Relaxed structures: Fd-3m LuRh2(110) on P-6m2 WC(10-10)

2 cells of LuRh2(110) on 9 of WC(10-10), with [1-12] along [1-210]; the film is strained by −0.4% and −3.7% in the plane and +2.2% along its normal. The learned potential PET-MAD placed the film on the substrate, for up to three pairs of terminations. DFT then relaxed up to 6 Å on each side of the interface, with the rest of the substrate held and the rest of the film rigid, and the same atoms of each slab alone.

The interface (45 C, 20 Lu, 40 Rh and 45 W atoms), relaxed in r2SCAN+rVV10:
150
Lattice="0 8.7147 0 -8.4986 -2.9049 0 0 0 38.4" pbc="T T F"
W -5.668 0 6.939
W -2.835 0 6.939
W -0.002 0 6.939
W -5.668 2.904 6.939
W -2.835 2.904 6.939
W -0.002 2.905 6.939
W -5.668 5.809 6.939
W -2.835 5.809 6.939
W -0.002 5.809 6.939
C -7.086 -1.453 7.665
C -4.253 -1.453 7.665
C -7.086 1.452 7.665
C -4.253 1.452 7.665
C -1.42 1.452 7.665
C -7.086 4.357 7.665
C -4.253 4.357 7.665
C -1.42 4.357 7.665
C -1.42 7.262 7.665
W -5.667 -1.452 9.37
W -5.667 1.452 9.37
W -2.834 1.452 9.37
W -0.002 1.452 9.37
W -5.667 4.357 9.37
W -2.834 4.357 9.37
W -0.002 4.357 9.37
W -2.834 7.262 9.37
W -0.002 7.262 9.37
C -7.087 0 10.226
C -4.254 0 10.226
C -1.421 0 10.226
C -7.087 2.905 10.226
C -4.254 2.905 10.226
C -1.421 2.905 10.226
C -7.087 5.81 10.226
C -4.254 5.81 10.226
C -1.421 5.81 10.226
W -5.666 0 11.9
W -2.833 0 11.9
W 0 0 11.9
W -5.666 2.905 11.9
W -2.833 2.905 11.9
W 0 2.905 11.9
W -5.666 5.81 11.9
W -2.833 5.81 11.9
W 0 5.81 11.9
C -7.082 -1.452 12.738
C -4.249 -1.452 12.738
C -7.082 1.452 12.738
C -4.249 1.452 12.738
C -1.416 1.452 12.738
C -7.082 4.357 12.738
C -4.249 4.357 12.738
C -1.416 4.357 12.738
C -1.416 7.262 12.738
W -5.662 -1.452 14.415
W -2.833 1.448 14.421
W -8.497 1.451 14.411
W -5.662 1.451 14.415
W -0.002 1.453 14.415
W -5.665 4.359 14.412
W -2.831 4.356 14.419
W -2.83 7.266 14.418
W 0 7.265 14.415
C -7.075 -0.001 15.236
C -7.08 2.905 15.232
C -7.086 5.812 15.239
C -4.243 -0.002 15.265
C -1.417 0.003 15.263
C -4.25 2.903 15.263
C -1.414 2.905 15.258
C -4.249 5.809 15.257
C -1.41 5.81 15.257
W -5.656 -0.009 16.929
W -0.004 0.006 16.932
W -8.489 2.9 16.924
W -5.674 2.908 16.926
W -2.843 2.91 16.934
W -0.002 2.905 16.924
W -5.656 5.81 16.922
W -2.82 5.804 16.927
W -2.828 -0.001 16.967
C -7.077 -1.45 17.595
C -7.067 1.464 17.574
C -7.086 4.346 17.569
C -4.326 1.449 17.75
C -1.441 1.472 17.73
C -1.435 4.333 17.685
C -4.21 4.381 17.709
C -4.219 7.244 17.712
C -1.357 7.266 17.675
Rh -2.747 4.337 19.371
Rh -4.69 5.963 19.441
Rh -0.776 2.732 19.474
Rh -6.974 -1.446 19.573
Lu -3.195 1.515 19.725
Lu -6.496 1.298 19.778
Lu -7.332 4.506 19.805
Lu -2.219 7.132 19.755
Rh -0.657 4.913 20.937
Rh -4.781 3.764 20.952
Rh -4.958 -0.861 21.062
Rh -0.46 0.809 21.055
Rh -2.707 -0.035 22.223
Rh -4.802 1.461 22.187
Rh -6.962 2.865 22.238
Rh -0.592 7.21 22.185
Lu -2.188 2.87 22.343
Lu -7.534 -0.011 22.388
Lu -6.384 5.789 22.413
Lu -3.236 5.794 22.355
Rh -0.618 0.641 23.647
Rh -4.873 3.57 23.627
Rh -0.558 5.093 23.621
Rh -4.805 -0.678 23.654
Rh -6.963 -1.476 24.951
Lu -6.43 1.414 24.952
Lu -3.246 1.445 24.952
Rh -0.589 2.882 24.952
Rh -2.714 4.334 24.951
Lu -7.496 4.35 24.952
Rh -4.838 5.787 24.952
Lu -2.181 7.224 24.952
Rh -4.838 -0.749 26.285
Rh -0.588 0.703 26.285
Rh -4.837 3.607 26.285
Rh -0.589 5.061 26.285
Rh -2.712 -0.026 27.612
Rh -4.837 1.429 27.62
Rh -6.962 2.879 27.612
Rh -0.587 7.239 27.62
Lu -7.497 -0.011 27.669
Lu -2.178 2.865 27.671
Lu -6.427 5.77 27.671
Lu -3.248 5.799 27.669
Rh -4.84 -0.759 28.916
Rh -0.583 0.71 28.917
Rh -4.832 3.614 28.917
Rh -0.591 5.05 28.916
Rh -6.961 -1.481 30.231
Rh -2.712 4.329 30.231
Rh -0.587 2.88 30.325
Rh -4.836 5.785 30.325
Lu -6.49 1.346 30.413
Lu -3.185 1.503 30.41
Lu -7.434 4.408 30.41
Lu -2.241 7.156 30.413
Rh -4.696 -0.518 31.454
Rh -0.728 0.466 31.454
Rh -4.978 3.371 31.454
Rh -0.446 5.292 31.454

The strained slab of Fd-3m LuRh2(110) alone (20 Lu and 40 Rh atoms), relaxed in r2SCAN+rVV10:
60
Lattice="0 8.7147 0 -8.4986 -2.9049 0 0 0 25.6" pbc="T T F"
Rh -0.564 2.886 6.825
Rh -4.813 5.791 6.825
Lu -6.482 1.304 7.051
Lu -3.147 1.561 7.052
Lu -7.396 4.465 7.052
Lu -2.233 7.114 7.051
Rh -6.939 -1.474 7.196
Rh -2.69 4.336 7.196
Rh -4.701 -0.769 8.141
Rh -0.68 0.732 8.141
Rh -4.929 3.636 8.141
Rh -0.452 5.04 8.141
Rh -4.815 1.434 9.425
Rh -0.566 7.243 9.425
Lu -7.49 -0.021 9.62
Rh -2.691 -0.019 9.629
Rh -6.94 2.886 9.629
Lu -2.14 2.888 9.62
Lu -6.389 5.793 9.62
Lu -3.241 5.789 9.62
Rh -4.847 -0.737 10.842
Rh -0.534 0.699 10.842
Rh -4.783 3.604 10.842
Rh -0.598 5.073 10.842
Rh -6.94 -1.472 12.198
Lu -6.407 1.419 12.199
Lu -3.223 1.45 12.199
Rh -0.566 2.886 12.2
Rh -2.691 4.338 12.198
Lu -7.473 4.355 12.199
Rh -4.815 5.791 12.2
Lu -2.158 7.229 12.199
Rh -4.816 -0.744 13.533
Rh -0.565 0.707 13.532
Rh -4.814 3.612 13.532
Rh -0.566 5.065 13.533
Lu -7.474 -0.007 14.917
Rh -2.69 -0.021 14.86
Rh -4.814 1.433 14.867
Rh -6.939 2.884 14.86
Lu -2.155 2.87 14.918
Lu -6.405 5.775 14.918
Lu -3.225 5.803 14.917
Rh -0.564 7.243 14.867
Rh -4.818 -0.755 16.163
Rh -0.56 0.714 16.165
Rh -4.809 3.619 16.165
Rh -0.568 5.055 16.163
Rh -6.938 -1.476 17.478
Rh -2.689 4.333 17.478
Rh -0.564 2.885 17.572
Rh -4.813 5.79 17.572
Lu -6.468 1.351 17.66
Lu -3.162 1.508 17.657
Lu -7.411 4.412 17.657
Lu -2.218 7.161 17.66
Rh -4.673 -0.514 18.701
Rh -0.705 0.47 18.701
Rh -4.955 3.375 18.701
Rh -0.423 5.296 18.701

The interface (45 C, 20 Lu, 40 Rh and 45 W atoms), relaxed in r2SCAN+rVV10:
150
Lattice="0 8.7147 0 -8.4986 -2.9049 0 0 0 38.4" pbc="T T F"
W -5.668 0 7.122
W -2.835 0 7.122
W -0.002 0 7.122
W -5.668 2.904 7.122
W -2.835 2.904 7.122
W -0.002 2.905 7.122
W -5.668 5.809 7.122
W -2.835 5.809 7.122
W -0.002 5.809 7.122
C -7.086 -1.453 7.849
C -4.253 -1.453 7.849
C -7.086 1.452 7.849
C -4.253 1.452 7.849
C -1.42 1.452 7.849
C -7.086 4.357 7.849
C -4.253 4.357 7.849
C -1.42 4.357 7.849
C -1.42 7.262 7.849
W -5.667 -1.452 9.553
W -5.667 1.452 9.553
W -2.834 1.452 9.553
W -0.002 1.452 9.553
W -5.667 4.357 9.553
W -2.834 4.357 9.553
W -0.002 4.357 9.553
W -2.834 7.262 9.553
W -0.002 7.262 9.553
C -7.087 0 10.409
C -4.254 0 10.409
C -1.421 0 10.409
C -7.087 2.905 10.409
C -4.254 2.905 10.409
C -1.421 2.905 10.409
C -7.087 5.81 10.409
C -4.254 5.81 10.409
C -1.421 5.81 10.409
W -5.666 0 12.083
W -2.833 0 12.083
W 0 0 12.083
W -5.666 2.905 12.083
W -2.833 2.905 12.083
W 0 2.905 12.083
W -5.666 5.81 12.083
W -2.833 5.81 12.083
W 0 5.81 12.083
C -7.082 -1.452 12.922
C -4.249 -1.452 12.922
C -7.082 1.452 12.922
C -4.249 1.452 12.922
C -1.416 1.452 12.922
C -7.082 4.357 12.922
C -4.249 4.357 12.922
C -1.416 4.357 12.922
C -1.416 7.262 12.922
W -5.664 -1.453 14.618
W -5.663 1.447 14.605
W -2.834 1.447 14.611
W 0 1.454 14.584
W -5.664 4.363 14.611
W -2.835 4.363 14.605
W 0 4.357 14.571
W -2.834 7.263 14.618
W 0.001 7.261 14.584
C -7.085 -0.001 15.425
C -1.414 -0.008 15.437
C -7.086 2.903 15.409
C -4.249 2.905 15.445
C -1.412 2.907 15.409
C -7.085 5.818 15.436
C -1.413 5.811 15.425
C -4.247 -0.004 15.475
C -4.251 5.814 15.475
W -5.687 0.01 17.146
W 0 0 17.093
W -8.496 2.879 17.082
W -5.675 2.899 17.109
W -2.824 2.911 17.109
W -0.002 2.931 17.082
W -2.811 5.8 17.146
W -2.812 -0.014 17.155
W -5.686 5.824 17.154
C -7.054 1.463 17.793
C -1.388 1.467 17.761
C -7.111 4.343 17.76
C -1.444 4.347 17.793
C -7.137 -1.443 17.939
C -4.23 1.478 17.89
C -4.268 4.332 17.891
C -1.361 7.253 17.939
C -4.249 -1.452 18.066
Rh -0.219 1.632 19.39
Rh -8.278 4.178 19.39
Rh -4.301 0.239 19.523
Rh -4.197 5.571 19.523
Rh -4.249 2.905 19.683
Lu -6.831 1.668 20.128
Lu -1.667 4.142 20.129
Lu -6.154 -1.587 20.315
Lu -2.343 7.397 20.313
Rh -2.218 1.469 21.02
Rh -6.28 4.341 21.021
Rh 0.001 0 21.339
Rh -8.423 -0.414 21.822
Rh -0.075 6.224 21.823
Rh -4.509 0.956 21.947
Rh -3.99 4.855 21.947
Rh -4.25 -1.452 22.988
Lu -5.894 2.843 23.255
Lu -2.606 2.967 23.254
Rh -6.39 -0.061 23.367
Lu -1.689 -0.052 23.381
Lu -6.81 5.862 23.381
Rh -2.11 5.872 23.367
Rh -0.002 4.357 23.474
Rh -8.477 -0.713 24.706
Rh -4.264 0.648 24.659
Rh -4.236 5.162 24.66
Rh -0.022 6.524 24.706
Lu -5.841 -1.467 25.953
Rh 0 0 25.953
Lu -6.907 1.469 25.953
Rh -2.125 1.452 25.951
Rh -4.249 2.905 25.953
Lu -1.592 4.343 25.953
Rh -6.374 4.357 25.951
Lu -2.657 7.278 25.953
Rh -4.227 0.724 27.317
Rh -0.02 2.179 27.318
Rh -8.477 3.629 27.317
Rh -4.27 5.084 27.318
Lu -1.574 0.006 28.548
Lu -5.823 2.911 28.548
Lu -2.678 2.896 28.546
Lu -6.927 5.801 28.546
Rh -6.374 0 28.569
Rh -2.125 5.81 28.569
Rh -4.25 -1.452 28.654
Rh -0.001 4.358 28.654
Rh -8.437 -0.739 30
Rh -4.309 0.737 30.002
Rh -4.187 5.071 30
Rh -0.06 6.547 30.002
Lu -5.914 -1.586 31.115
Rh -2.122 1.445 31.085
Lu -6.838 1.575 31.114
Lu -1.664 4.223 31.115
Rh -6.371 4.35 31.085
Lu -2.588 7.385 31.114
Rh -4.244 2.903 31.252
Rh -8.493 5.808 31.252

The strained slab of Fd-3m LuRh2(110) alone (20 Lu and 40 Rh atoms), relaxed in r2SCAN+rVV10:
60
Lattice="0 8.7147 0 -8.4986 -2.9049 0 0 0 25.6" pbc="T T F"
Rh -8.347 -0.475 6.924
Rh -4.396 0.474 6.924
Rh -4.098 5.335 6.924
Rh -0.146 6.284 6.924
Rh -8.497 -2.905 7.925
Rh -4.247 2.905 7.925
Lu -5.887 -1.521 7.966
Lu -6.856 1.521 7.966
Lu -1.638 4.289 7.966
Lu -2.607 7.331 7.966
Rh -2.123 1.452 8.177
Rh -6.372 4.357 8.177
Rh -8.497 -0.784 9.489
Rh -4.247 0.785 9.489
Rh -8.497 3.69 9.489
Rh -4.248 5.026 9.489
Rh -4.248 -1.452 10.685
Lu -1.591 -0.017 10.685
Rh -8.497 1.453 10.685
Lu -5.841 2.888 10.685
Lu -2.655 2.923 10.685
Lu -6.904 5.828 10.685
Rh -6.372 0.001 10.768
Rh -2.123 5.81 10.768
Rh -8.492 -0.709 12.107
Rh -4.253 0.71 12.107
Rh -4.243 5.101 12.107
Rh -0.004 6.52 12.107
Rh -8.497 -2.904 13.388
Lu -5.84 -1.467 13.387
Lu -6.905 1.469 13.387
Rh -2.123 1.453 13.386
Rh -4.248 2.906 13.388
Lu -1.59 4.343 13.387
Rh -6.372 4.358 13.386
Lu -2.656 7.279 13.387
Rh -4.226 0.725 14.752
Rh -0.019 2.18 14.753
Rh -8.475 3.63 14.752
Rh -4.268 5.085 14.753
Rh -6.372 0.001 16.003
Lu -1.572 0.007 15.982
Lu -5.822 2.912 15.982
Lu -2.676 2.897 15.981
Lu -6.925 5.802 15.981
Rh -2.123 5.811 16.003
Rh -4.248 -1.452 16.088
Rh -8.498 1.453 16.088
Rh -8.435 -0.739 17.435
Rh -4.308 0.737 17.436
Rh -4.186 5.071 17.435
Rh -0.058 6.547 17.436
Lu -5.912 -1.586 18.55
Rh -2.12 1.445 18.52
Lu -6.836 1.575 18.549
Lu -1.663 4.224 18.55
Rh -6.37 4.35 18.52
Lu -2.587 7.385 18.549
Rh -4.242 2.904 18.686
Rh -8.492 5.809 18.686

The interface (45 C, 20 Lu, 40 Rh and 45 W atoms), relaxed in r2SCAN+rVV10:
150
Lattice="0 8.7147 0 -8.4986 -2.9049 0 0 0 38.4" pbc="T T F"
W -5.668 0 6.8
W -2.835 0 6.8
W -0.002 0 6.8
W -5.668 2.904 6.8
W -2.835 2.904 6.8
W -0.002 2.905 6.8
W -5.668 5.809 6.8
W -2.835 5.809 6.8
W -0.002 5.809 6.8
C -7.086 -1.453 7.527
C -4.253 -1.453 7.527
C -7.086 1.452 7.527
C -4.253 1.452 7.527
C -1.42 1.452 7.527
C -7.086 4.357 7.527
C -4.253 4.357 7.527
C -1.42 4.357 7.527
C -1.42 7.262 7.527
W -5.667 -1.452 9.231
W -5.667 1.452 9.231
W -2.834 1.452 9.231
W -0.002 1.452 9.231
W -5.667 4.357 9.231
W -2.834 4.357 9.231
W -0.002 4.357 9.231
W -2.834 7.262 9.231
W -0.002 7.262 9.231
C -7.087 0 10.087
C -4.254 0 10.087
C -1.421 0 10.087
C -7.087 2.905 10.087
C -4.254 2.905 10.087
C -1.421 2.905 10.087
C -7.087 5.81 10.087
C -4.254 5.81 10.087
C -1.421 5.81 10.087
W -5.666 0 11.761
W -2.833 0 11.761
W 0 0 11.761
W -5.666 2.905 11.761
W -2.833 2.905 11.761
W 0 2.905 11.761
W -5.666 5.81 11.761
W -2.833 5.81 11.761
W 0 5.81 11.761
C -7.082 -1.452 12.6
C -4.249 -1.452 12.6
C -7.082 1.452 12.6
C -4.249 1.452 12.6
C -1.416 1.452 12.6
C -7.082 4.357 12.6
C -4.249 4.357 12.6
C -1.416 4.357 12.6
C -1.416 7.262 12.6
W -8.495 -1.449 14.267
W -5.667 -1.444 14.269
W -8.496 1.456 14.283
W -5.668 1.456 14.285
W -2.837 1.455 14.271
W -5.667 4.358 14.281
W -2.833 4.359 14.277
W -2.838 7.258 14.27
W 0 7.256 14.281
C -7.064 0.006 15.123
C -4.261 0.006 15.118
C -1.422 -0.005 15.077
C -7.085 2.904 15.149
C -4.259 2.906 15.129
C -1.414 2.915 15.081
C -7.079 5.814 15.11
C -4.248 5.81 15.113
C -1.412 5.804 15.122
W -8.495 -0.011 16.769
W -5.665 -0.005 16.84
W -2.852 -0.009 16.761
W -5.668 2.914 16.807
W -2.827 2.905 16.778
W -5.668 5.837 16.782
W -2.83 5.807 16.803
W -0.004 8.711 16.754
W -0.007 5.798 16.854
C -1.417 1.448 17.277
C -4.237 7.243 17.45
C -1.432 7.287 17.438
C -7.095 -1.458 17.536
C -4.24 1.445 17.638
C -7.06 1.457 17.608
C -1.421 4.316 17.561
C -7.112 4.361 17.604
C -4.226 4.385 17.6
Rh -1.375 1.896 19.135
Rh -5.643 4.5 19.088
Rh -5.959 1.856 19.309
Rh -1.564 7.815 19.316
Rh -3.724 0.748 19.568
Lu -8.44 1.071 19.679
Rh -7.956 3.656 19.728
Lu -4.183 6.812 19.709
Lu -7.482 -2.246 19.781
Lu -3.194 3.667 19.824
Rh -5.766 -0.031 21.177
Rh -1.62 5.874 21.155
Rh -1.758 0.824 21.402
Rh -5.893 3.691 21.396
Rh -1.556 3.389 22.207
Rh -5.849 6.24 22.23
Rh -7.977 -0.993 22.427
Lu -4.19 1.889 22.472
Lu -8.467 4.824 22.5
Rh -3.735 4.798 22.484
Lu -3.221 -1.072 22.616
Lu -7.45 1.831 22.603
Rh -5.89 -0.38 23.863
Rh -1.557 1.307 23.889
Rh -5.829 4.188 23.897
Rh -1.631 5.445 23.861
Lu -7.451 -2.474 25.156
Rh -3.734 0.445 25.155
Rh -5.859 1.898 25.156
Lu -3.201 3.336 25.156
Rh -7.984 3.35 25.155
Lu -0.018 3.367 25.156
Lu -4.267 6.271 25.156
Rh -1.609 7.708 25.156
Rh -5.845 -0.277 26.525
Rh -1.605 1.189 26.451
Rh -5.854 4.094 26.451
Rh -1.595 5.533 26.525
Rh -7.984 -1.007 27.807
Lu -3.199 -1.022 27.8
Lu -7.448 1.883 27.8
Lu -4.271 1.901 27.818
Rh -1.626 3.346 27.849
Rh -3.735 4.803 27.807
Rh -5.875 6.251 27.849
Lu -0.021 7.711 27.818
Rh -1.607 1.109 29.055
Rh -5.856 4.014 29.055
Rh -5.908 -0.294 29.233
Rh -1.659 5.515 29.233
Rh -3.729 0.471 30.332
Rh -7.979 3.376 30.332
Lu -0.001 3.448 30.435
Lu -4.25 6.353 30.435
Lu -7.548 -2.567 30.54
Rh -5.861 1.905 30.453
Lu -3.299 3.243 30.54
Rh -1.611 7.715 30.453
Rh -1.425 1.459 31.589
Rh -5.674 4.364 31.589

The strained slab of Fd-3m LuRh2(110) alone (20 Lu and 40 Rh atoms), relaxed in r2SCAN+rVV10:
60
Lattice="0 8.7147 0 -8.4986 -2.9049 0 0 0 25.92" pbc="T T F"
Rh -1.384 1.784 6.528
Rh -5.633 4.689 6.528
Lu -7.501 -2.261 7.606
Rh -5.818 2.22 7.624
Lu -3.252 3.549 7.606
Rh -1.568 8.03 7.625
Lu -8.46 0.834 7.696
Lu -4.211 6.644 7.695
Rh -3.693 0.77 7.849
Rh -7.943 3.674 7.849
Rh -5.881 0.021 8.917
Rh -1.632 5.831 8.917
Rh -1.543 1.411 9.078
Rh -5.792 4.316 9.078
Rh -1.583 3.645 10.248
Rh -5.833 6.55 10.248
Lu -3.155 -0.735 10.31
Lu -7.404 2.17 10.31
Lu -4.223 2.201 10.314
Lu -8.472 5.106 10.314
Rh -7.943 -0.714 10.353
Rh -3.694 5.095 10.352
Rh -5.801 0.015 11.623
Rh -1.552 5.824 11.623
Rh -1.58 1.466 11.65
Rh -5.829 4.371 11.65
Lu -7.406 -2.174 12.967
Rh -3.69 0.746 12.966
Lu -8.472 0.762 12.967
Rh -5.814 2.199 12.968
Lu -3.157 3.636 12.967
Rh -7.939 3.651 12.966
Lu -4.223 6.572 12.967
Rh -1.565 8.008 12.968
Rh -5.8 0.023 14.337
Rh -1.561 1.49 14.263
Rh -5.81 4.395 14.263
Rh -1.551 5.833 14.337
Rh -7.939 -0.706 15.619
Lu -3.155 -0.722 15.611
Lu -7.404 2.183 15.611
Lu -4.226 2.201 15.629
Lu -8.476 5.106 15.629
Rh -3.69 5.104 15.619
Rh -1.581 3.647 15.661
Rh -5.831 6.552 15.661
Rh -1.563 1.409 16.866
Rh -5.812 4.314 16.866
Rh -5.864 0.006 17.045
Rh -1.614 5.816 17.045
Rh -3.685 0.772 18.144
Rh -7.934 3.677 18.144
Lu -8.455 0.844 18.246
Lu -4.206 6.653 18.246
Rh -5.816 2.205 18.264
Rh -1.567 8.015 18.264
Lu -7.504 -2.266 18.351
Lu -3.254 3.543 18.351
Rh -1.38 1.759 19.4
Rh -5.63 4.664 19.4
